Relaxed surfaces of Co6Al19 (C2/m)

Miller indices refer to the conventional cell with roughly a = 15.0 Å, b = 8.0 Å, c = 12.3 Å, beta = 108.4°. A slab's termination, or an adsorbate's site, needn't be the most stable one. Unless it was free, the lattice is the bulk crystal's, which may come from another functional.

A (010) slab (114 Al and 36 Co atoms), relaxed in r2SCAN:
150
Lattice="12.328 0 0 4.7527 14.2718 0 0 0 26.5182" pbc="T T F"
Co 4.352 2.595 7.328
Co 12.729 11.677 7.328
Al 2.376 7.136 7.396
Al 2.906 4.496 7.557
Al 14.175 9.776 7.557
Al 2.081 1.924 7.674
Al 5.627 4.552 7.714
Al 11.453 9.72 7.714
Al 15 12.348 7.674
Al 4.241 0.299 7.8
Al 6.521 1.893 7.77
Al 10.56 12.379 7.77
Al 12.84 13.973 7.8
Al 10.465 0.347 9.086
Al 10.447 2.919 9.147
Al 13.107 3.715 9.131
Al 11.619 5.932 9.104
Al 5.462 8.34 9.104
Al 3.974 10.557 9.131
Al 6.634 11.353 9.147
Al 6.616 13.925 9.086
Co 12.621 1.46 9.339
Co 8.353 1.553 9.259
Al 7.789 3.843 9.299
Co 14.043 5.856 9.332
Co 6.681 6.021 9.323
Al 9.139 6.063 9.294
Al 4.179 6.192 9.34
Al 12.902 8.08 9.34
Al 7.942 8.209 9.294
Co 10.4 8.251 9.323
Co 3.038 8.416 9.332
Al 9.292 10.429 9.299
Co 8.728 12.719 9.259
Co 4.46 12.812 9.339
Al 4.253 2.673 9.471
Al 12.828 11.598 9.471
Al 6.535 1.892 10.868
Al 10.546 12.38 10.868
Al 4.115 0.102 10.992
Al 1.966 1.883 10.964
Al 2.866 4.509 11.042
Co 10.394 4.61 10.991
Co 6.687 9.661 10.991
Al 14.214 9.763 11.042
Al 15.115 12.389 10.964
Al 12.966 14.17 10.992
Al 5.702 4.639 11.056
Al 11.378 9.633 11.056
Al 0 0 11.242
Al 2.376 7.136 11.287
Al 11.823 2.647 11.449
Al 5.257 11.625 11.449
Al 9.051 2.553 11.469
Al 12.725 5.281 11.474
Al 10.584 6.997 11.476
Al 6.496 7.275 11.476
Al 4.356 8.99 11.474
Al 8.03 11.719 11.469
Co 4.294 2.523 11.724
Al 8.218 5.312 11.737
Al 8.862 8.96 11.737
Co 12.787 11.749 11.724
Al 10.542 1.032 13.259
Al 3.03 1.133 13.259
Al 5.538 1.055 13.259
Co 8.011 1.178 13.259
Co 0.626 1.287 13.259
Al 6.89 3.338 13.259
Al 1.57 3.441 13.259
Al 4.271 4.361 13.259
Al 10.513 4.582 13.259
Co 6.394 5.644 13.259
Co 2.116 5.714 13.259
Al 4.366 6.886 13.259
Al 12.715 7.386 13.259
Co 10.687 8.628 13.259
Co 14.965 8.558 13.259
Al 6.568 9.69 13.259
Al 12.81 9.911 13.259
Al 15.511 10.831 13.259
Al 10.191 10.934 13.259
Co 16.455 12.984 13.259
Co 9.07 13.094 13.259
Al 14.051 13.139 13.259
Al 6.539 13.24 13.259
Al 11.542 13.217 13.259
Co 4.294 2.523 14.795
Al 8.218 5.312 14.782
Al 8.862 8.96 14.782
Co 12.787 11.749 14.795
Al 9.051 2.553 15.049
Al 12.725 5.281 15.045
Al 10.584 6.997 15.042
Al 6.496 7.275 15.042
Al 4.356 8.99 15.045
Al 8.03 11.719 15.049
Al 11.823 2.647 15.069
Al 5.257 11.625 15.069
Al 2.376 7.136 15.232
Al 0 0 15.276
Al 4.115 0.102 15.526
Al 2.866 4.509 15.476
Al 5.702 4.639 15.462
Co 10.394 4.61 15.527
Al 11.378 9.633 15.462
Co 6.687 9.661 15.527
Al 14.214 9.763 15.476
Al 12.966 14.17 15.526
Al 1.966 1.883 15.554
Al 6.535 1.892 15.65
Al 10.546 12.38 15.65
Al 15.115 12.389 15.554
Al 4.253 2.673 17.047
Al 12.828 11.598 17.047
Co 12.621 1.46 17.179
Al 7.789 3.843 17.219
Co 14.043 5.856 17.186
Co 6.681 6.021 17.195
Al 9.139 6.063 17.224
Al 4.179 6.192 17.178
Al 12.902 8.08 17.178
Al 7.942 8.209 17.224
Co 10.4 8.251 17.195
Co 3.038 8.416 17.186
Al 9.292 10.429 17.219
Co 4.46 12.812 17.179
Co 8.353 1.553 17.259
Co 8.728 12.719 17.259
Al 10.465 0.347 17.432
Al 10.447 2.919 17.371
Al 13.107 3.715 17.387
Al 11.619 5.932 17.414
Al 5.462 8.34 17.414
Al 3.974 10.557 17.387
Al 6.634 11.353 17.371
Al 6.616 13.925 17.432
Al 4.241 0.299 18.718
Al 6.521 1.893 18.749
Al 10.56 12.379 18.749
Al 12.84 13.973 18.718
Al 2.081 1.924 18.844
Al 5.627 4.552 18.805
Al 11.453 9.72 18.805
Al 15 12.348 18.844
Al 2.906 4.496 18.961
Al 14.175 9.776 18.961
Al 2.376 7.136 19.122
Co 4.352 2.595 19.19
Co 12.729 11.677 19.19

A (20-1) slab (76 Al and 24 Co atoms), relaxed in r2SCAN:
100
Lattice="8.0527 0 0 4.0264 12.2457 0 0 0 28.2028" pbc="T T F"
Al 8.053 4.81 7.143
Al 8.053 8.244 7.398
Al 4.026 0.398 7.499
Al 4.026 6.457 7.733
Al 1.849 1.753 7.928
Al 6.204 1.753 7.928
Co 6.453 6.519 8.067
Co 9.653 6.519 8.067
Al 5.912 11.325 8.266
Al 10.194 11.325 8.266
Al 2.332 4.272 8.478
Al 5.721 4.272 8.478
Al 5.644 8.714 8.484
Al 10.461 8.714 8.484
Co 8.053 10.308 8.926
Co 4.026 2.559 9.062
Co 8.053 2.944 9.062
Co 4.026 10.319 9.352
Al 8.053 5.43 9.521
Al 8.053 0.517 9.568
Al 8.053 8.067 9.994
Al 4.026 0.282 10.1
Al 2.255 6.436 10.389
Al 5.797 6.436 10.389
Al 2.013 2.314 10.488
Al 6.04 2.314 10.488
Al 6.307 10.231 10.681
Al 9.799 10.231 10.681
Al 4.026 4.276 10.767
Al 4.026 8.531 10.87
Al 8.053 3.976 11.507
Co 8.053 6.384 11.718
Al 4.026 11.222 11.732
Co 8.053 1.603 11.812
Co 4.026 1.983 11.934
Co 4.026 6.404 12.07
Al 2.269 0.267 12.309
Al 5.784 0.267 12.309
Al 6.5 8.06 12.421
Al 9.605 8.06 12.421
Al 1.824 5.525 13.014
Al 6.228 5.525 13.014
Co 5.81 10.251 13.147
Co 10.296 10.251 13.147
Al 1.771 2.707 13.161
Al 6.282 2.707 13.161
Al 4.026 4 13.325
Al 8.053 10.298 13.303
Al 4.026 8.379 13.541
Al 8.053 0.771 13.982
Al 4.026 1.456 14.221
Al 4.026 6.094 14.662
Al 8.053 4.175 14.899
Al 4.026 10.472 14.878
Al 6.282 11.765 15.042
Al 9.823 11.765 15.042
Co 2.243 4.221 15.056
Co 5.81 4.221 15.056
Al 6.228 8.948 15.188
Al 9.877 8.948 15.188
Al 6.5 6.413 15.781
Al 9.605 6.413 15.781
Al 1.758 1.96 15.894
Al 6.295 1.96 15.894
Co 4.026 8.069 16.133
Co 8.053 0.244 16.269
Co 4.026 0.625 16.391
Al 4.026 3.251 16.471
Co 8.053 8.088 16.484
Al 8.053 10.497 16.696
Al 4.026 5.941 17.333
Al 4.026 10.197 17.436
Al 1.746 4.241 17.522
Al 6.307 4.241 17.522
Al 6.04 12.159 17.715
Al 10.065 12.159 17.715
Al 5.797 8.037 17.814
Al 10.308 8.037 17.814
Al 8.053 1.945 18.103
Al 8.053 6.406 18.209
Al 4.026 1.71 18.635
Al 8.053 9.043 18.682
Co 4.026 4.154 18.85
Co 8.053 11.529 19.141
Co 4.026 11.914 19.141
Co 8.053 4.164 19.276
Al 2.409 5.759 19.719
Al 5.644 5.759 19.719
Al 5.721 10.201 19.725
Al 10.385 10.201 19.725
Al 2.141 3.147 19.937
Al 5.912 3.147 19.937
Co 6.453 7.954 20.136
Co 9.653 7.954 20.136
Al 2.177 0.474 20.275
Al 5.875 0.474 20.275
Al 4.026 8.016 20.47
Al 8.053 1.829 20.704
Al 8.053 6.229 20.805
Al 8.053 9.663 21.06

A (100) slab (76 Al and 24 Co atoms), relaxed in r2SCAN:
100
Lattice="8.0527 0 0 0 12.328 0 0 0 28.5033" pbc="T T F"
Al 1.936 8.595 7.233
Al 5.99 11.987 7.24
Al 5.965 8.885 7.323
Al 3.734 10.494 7.485
Al 0.042 10.455 7.944
Al 0.009 2.959 8.31
Al 8.051 5.586 8.287
Co 7.986 8.01 8.421
Co 7.932 0.542 8.462
Co 4.074 0.194 8.636
Co 3.977 8.337 8.607
Al 2.411 1.982 8.697
Al 5.679 1.987 8.718
Al 2.403 6.519 8.841
Al 5.662 6.578 8.787
Al 4.036 4.248 9.323
Co 1.738 4.276 9.536
Co 6.322 4.289 9.532
Al 1.82 11.847 9.551
Al 1.765 9.015 9.811
Al 6.244 11.87 9.845
Al 6.265 9.012 9.875
Al 4.026 10.439 10.096
Al 0.009 1.532 10.548
Al 8.038 6.965 10.515
Al 4 0.91 10.776
Al 4.011 7.667 10.868
Al 8.051 4.283 11.262
Al 2.26 2.91 11.533
Al 5.788 2.906 11.532
Al 5.808 5.68 11.646
Al 2.232 5.679 11.658
Al 0.002 10.546 11.694
Co 2.234 10.437 11.767
Co 5.818 10.429 11.806
Al 1.728 0.427 12.347
Al 6.304 0.448 12.416
Al 1.564 8.217 12.435
Al 6.462 8.203 12.47
Co 8.049 6.387 12.744
Co -0.001 2.11 12.829
Co 4.03 1.777 12.944
Al 4.017 11.643 12.987
Co 4.033 6.664 13.071
Al 4.012 9.154 13.136
Al 4.019 4.197 13.279
Al 0.003 4.317 13.888
Al 1.793 10.627 14.145
Al 2.021 2.355 14.244
Al 6.249 10.611 14.166
Al 6.032 2.397 14.259
Al 1.804 6.469 14.337
Al 6.259 6.454 14.359
Al 8.05 0.436 14.616
Al 4.033 0.555 15.224
Al 4.041 7.927 15.367
Co 4.02 10.417 15.432
Al 4.036 5.438 15.517
Co 4.022 2.976 15.559
Co 0.001 2.643 15.674
Co 0.004 10.693 15.759
Al 1.591 8.877 16.033
Al 1.749 4.304 16.088
Al 6.489 8.863 16.068
Al 6.325 4.326 16.157
Co 5.819 6.644 16.736
Co 2.235 6.651 16.697
Al 8.051 6.535 16.809
Al 5.821 11.402 16.846
Al 2.244 11.401 16.857
Al 2.264 1.846 16.972
Al 5.792 1.842 16.971
Al 0.002 0.47 17.241
Al 4.042 9.414 17.635
Al 4.053 3.842 17.727
Al 8.044 3.22 17.956
Al 0.015 10.116 17.989
Al 4.026 6.642 18.408
Al 1.788 8.069 18.628
Al 1.808 5.211 18.658
Al 6.288 8.066 18.692
Co 1.73 0.463 18.971
Co 6.315 0.477 18.967
Al 6.233 5.234 18.952
Al 4.017 0.505 19.18
Al 2.391 10.503 19.716
Al 5.65 10.562 19.662
Al 2.374 2.766 19.786
Al 5.641 2.771 19.807
Co 3.979 4.559 19.867
Co 4.075 8.743 19.896
Co 0.121 4.21 20.041
Co 0.066 9.07 20.083
Al 8.043 1.794 20.193
Al 0.002 11.495 20.216
Al 8.011 6.625 20.559
Al 4.319 6.587 21.019
Al 2.088 8.195 21.18
Al 2.062 5.094 21.264
Al 6.117 8.486 21.27

A (001) slab (38 Al and 12 Co atoms), relaxed in r2SCAN with the first 19 atoms held:
50
Lattice="8.0527 0 0 -4.0264 7.5212 0 0 0 25.2248" pbc="T T F"
Al 2.448 3.8 10.609
Al 5.605 3.8 10.609
Al 0 5.379 10.591
Al 0 2.807 11.272
Co 0 0.263 11.739
Co 0 7.329 11.882
Al 2.242 1.402 12.314
Al 5.81 1.402 12.314
Al -2.226 6.151 12.257
Al 2.226 6.151 12.257
Co -1.804 3.722 12.911
Co 1.804 3.722 12.911
Al 4.026 3.747 12.998
Al 0 5.267 13.42
Al 0 2.185 13.67
Al 4.026 0.255 14.217
Al 4.026 7.195 14.161
Al -2.238 5.178 14.859
Al 2.238 5.178 14.859
Al 0 1.705 7.025
Al 4.026 5.942 7.259
Al 4.026 0.075 7.568
Co 1.626 0.091 7.923
Co 6.427 0.091 7.923
Al 2.305 2.437 8.217
Al 5.747 2.437 8.217
Al -1.714 5.225 8.284
Al 1.714 5.225 8.284
Co 4.026 4.043 8.797
Co 0 3.62 9.002
Al 0 1.151 9.453
Al 4.026 6.11 9.95
Al 2.462 0.106 10.065
Al 5.591 0.106 10.065
Al 2.269 2.413 14.944
Al 5.784 2.413 14.944
Co 0 1.431 15.984
Co 0 6.088 15.999
Al 0 3.763 16.129
Al 2.009 0.011 16.154
Al 6.044 0.011 16.154
Co 4.026 1.429 16.342
Co 4.026 6.101 16.332
Al 4.026 3.768 16.674
Al 1.902 2.291 17.618
Al 6.151 2.291 17.618
Al -1.903 5.218 17.558
Al 1.903 5.218 17.558
Al 0 0.19 18.119
Al 0 7.351 18.113

A (11-1) slab (76 Al and 24 Co atoms), relaxed in r2SCAN:
100
Lattice="8.5311 0 0 1.2965 12.8253 0 0 0 26.9447" pbc="T T F"
Al 5.883 11.288 7.268
Al 0.88 0.125 7.361
Al 2.515 7.645 7.39
Co 7.818 1.796 7.754
Al 1.472 10.353 7.918
Al 8.09 12.538 7.875
Al 6.685 6.252 8.047
Al 2.828 5.065 8.111
Al 5.764 8.847 8.212
Co 3.715 11.309 8.225
Al 1.383 2.738 8.257
Al 8.615 8.169 8.302
Al 3.335 0.672 8.395
Co 4.451 6.879 8.523
Al 5.601 2.182 8.564
Co 9.053 5.84 8.715
Co 7.663 10.32 8.661
Al 7.591 3.893 9.036
Co 3.436 2.8 9.527
Al 4.937 4.765 9.542
Al 3.46 9.255 9.545
Al 5.627 11.236 9.865
Al 7.886 1.378 9.962
Al 2.344 6.968 9.97
Al 2.674 12.015 10.038
Al 1.587 4.425 10.436
Al 8.048 6.447 10.603
Al 8.294 11.61 10.642
Al 5.076 7.429 10.696
Al 7.233 9.21 10.723
Al 4.437 1.028 10.922
Co 5.937 3.034 10.96
Al 1.788 1.888 11.124
Al 3.751 3.628 11.85
Co 2.974 8.328 11.839
Co 1.589 12.822 11.808
Al 8.041 3.379 11.917
Al 4.704 9.862 12.104
Al 6.628 1.027 12.202
Al 5.943 5.21 12.165
Co 6.226 11.747 12.205
Co 6.999 7.432 12.339
Al 1.953 10.49 12.274
Al 2.579 6.091 12.55
Al 9.266 8.252 12.687
Al 3.964 12.559 12.701
Co 1.552 3.908 12.923
Al 8.443 5.696 13.347
Al 4.767 7.268 13.325
Al 7.033 9.749 13.409
Al 8.456 11.813 13.536
Al 0.893 1.469 13.62
Al 5.748 3.041 13.597
Co 4.108 4.829 14.022
Al 2.993 9.003 14.244
Al 4.925 0.485 14.257
Al 3.082 2.645 14.395
Co 7.192 1.305 14.605
Al 7.564 7.709 14.743
Co 9.262 9.815 14.74
Al 5.004 11.072 14.671
Al 8.248 3.527 14.78
Al 2.253 11.701 14.841
Al 6.15 5.358 15.028
Co 2.687 0.409 15.105
Al 1.91 5.109 15.095
Co 5.368 8.74 15.137
Al 3.873 6.849 15.821
Co 8.254 5.703 15.984
Al 1.224 7.709 16.023
Al 0.585 1.308 16.248
Al 8.255 12.352 16.222
Al 6.144 2.29 16.342
Al 7.194 9.952 16.303
Al 4.074 4.312 16.508
Al 4.283 9.547 16.907
Al 3.316 1.769 16.975
Al 6.305 7.359 16.982
Al 1.33 10.326 17.08
Al 0.723 3.972 17.403
Co 2.224 5.937 17.418
Al 3.497 12.307 17.4
Al 6.6 4.843 17.909
Co 5.139 2.897 18.23
Co 7.825 11.242 18.284
Co 1.21 1.858 18.422
Al 8.591 6.554 18.381
Al 2.325 8.065 18.549
Al 5.576 0.568 18.643
Al 4.277 5.999 18.687
Co 3.242 10.253 18.72
Al 9.724 12.715 18.733
Al 2.833 3.672 18.834
Al 7.506 2.484 18.898
Al 5.485 11.209 19.027
Al 7.398 9.025 19.07
Co 6.374 6.941 19.19
Al 3.145 1.092 19.555
Al 4.78 8.612 19.584
Al 1.074 10.274 19.677

A (310) slab (114 Al and 36 Co atoms), relaxed in r2SCAN with the first 50 atoms held:
150
Lattice="12.328 0 0 2.3763 14.0295 0 0 0 25.6516" pbc="T T F"
Al 4.327 10.369 11.106
Al 11.807 2.884 11.46
Al 12.741 8.13 11.487
Co 4.285 2.822 11.595
Al 9.031 2.843 11.553
Al 7.694 5.4 11.601
Al 8.211 8.266 11.561
Al 6.495 12.153 11.594
Al 3.08 0.65 11.726
Co 0.627 0.66 11.708
Al 13.22 5.332 11.717
Co 8.024 0.588 11.831
Al 5.673 7.353 11.834
Co 10.419 7.38 11.796
Al 10.586 12.045 11.776
Al 2.376 12.301 11.805
Al 5.551 0.565 11.87
Al 2.897 7.291 11.915
Al 10.508 0.483 12.008
Co 2.105 9.839 12.004
Co 6.401 9.778 12.107
Al 10.414 5 12.279
Al 1.963 2.913 12.401
Al 6.494 3.044 12.485
Al 4.211 4.762 12.681
Al 10.494 9.267 12.971
Al 8.211 10.985 13.167
Al 12.741 11.116 13.251
Al 4.291 9.03 13.373
Co 8.303 4.252 13.545
Co 12.6 4.191 13.648
Al 4.196 13.546 13.644
Al 11.807 6.738 13.736
Al 12.328 1.729 13.847
Al 9.031 6.677 13.818
Co 6.681 13.442 13.821
Al 9.153 13.465 13.782
Al 4.119 1.984 13.875
Co 4.285 6.65 13.856
Al 1.485 8.698 13.935
Al 11.625 13.38 13.925
Co 14.077 13.369 13.944
Al 8.209 1.877 14.057
Al 6.494 5.763 14.091
Al 7.01 8.629 14.051
Al 5.673 11.187 14.099
Co 10.419 11.207 14.057
Al 1.963 5.899 14.165
Al 2.897 11.145 14.192
Al 10.377 3.66 14.546
Al 4.288 3.286 7.091
Al 0.278 1.435 7.322
Al 5.307 7.75 7.268
Al 1.87 9.92 7.276
Al 8.26 1.557 7.379
Al 3.044 12.674 7.512
Al 10.424 12.936 7.537
Al 6.201 5.255 7.62
Al 2.488 5.409 7.619
Co 6.664 9.714 7.606
Al 11.505 9.837 7.615
Al 10.448 5.482 7.67
Al 12.898 7.462 7.726
Al 7.935 7.678 7.731
Co 10.377 0.377 7.821
Al 2.79 0.521 7.777
Al 5.783 0.526 7.788
Co 2.936 7.833 7.775
Co 2.168 2.922 7.995
Co 10.425 7.78 7.978
Co 6.377 2.893 8.063
Al 4.352 10.064 8.099
Al 8.916 10.169 8.172
Al 12.854 12.03 8.167
Al 6.586 11.869 8.291
Al 10.477 2.467 8.652
Al 8.178 4.135 9.042
Al 12.722 4.219 8.967
Al 4.275 2.056 9.347
Co 10.707 11.373 9.392
Al 4.24 6.699 9.485
Co 2.666 11.3 9.573
Al 9.15 6.598 9.731
Al 6.446 9 9.747
Co 6.649 13.697 9.687
Al 14.181 13.86 9.657
Co 6.713 6.461 9.786
Al 11.655 6.514 9.805
Al 2.383 8.862 9.755
Al 11.458 13.791 9.802
Al 1.464 1.796 9.858
Co 10.429 4.323 9.925
Co 1.773 6.452 9.856
Al 8.859 12.809 9.874
Al 7.038 1.713 9.963
Al 10.523 9.05 10.025
Al 4.356 12.973 9.954
Al 2.87 4.234 10.067
Al 5.66 4.241 10.061
Al 12.764 10.804 10.464
Al 1.94 3.226 15.187
Al 4.181 4.98 15.627
Al 9.045 9.788 15.59
Al 11.834 9.795 15.584
Al 10.348 1.057 15.697
Co 4.276 9.707 15.726
Al 7.667 12.316 15.689
Al 3.247 0.238 15.85
Al 5.846 1.221 15.777
Al 3.05 7.516 15.847
Co 12.931 7.578 15.796
Al 13.241 12.234 15.793
Al 8.258 5.029 15.905
Al 12.322 5.167 15.897
Al 5.554 7.432 15.921
Co 7.991 7.568 15.866
Al 0.524 0.169 15.994
Co 8.056 0.332 15.965
Co 12.038 2.729 16.078
Al 10.464 7.33 16.166
Co 3.997 2.657 16.259
Al 10.43 11.974 16.305
Al 6.526 9.894 16.61
Al 1.982 9.81 16.684
Al 4.228 11.563 17
Al 8.118 2.16 17.361
Al 1.851 1.999 17.484
Al 5.788 3.86 17.48
Al 10.353 3.965 17.552
Co 8.328 11.136 17.588
Co 4.279 6.25 17.674
Co 12.536 11.108 17.656
Co 4.327 13.653 17.83
Co 11.769 6.196 17.877
Al 6.769 6.351 17.921
Al 1.807 6.567 17.925
Al 8.921 13.504 17.864
Al 11.914 13.508 17.874
Al 3.199 4.193 18.037
Co 8.041 4.316 18.046
Al 4.257 8.547 17.982
Al 12.216 8.621 18.032
Al 8.504 8.774 18.031
Al 4.28 1.094 18.115
Al 11.66 1.355 18.14
Al 6.444 12.473 18.273
Al 14.426 12.595 18.33
Al 12.835 4.109 18.376
Al 9.397 6.279 18.383
Al 10.416 10.744 18.56
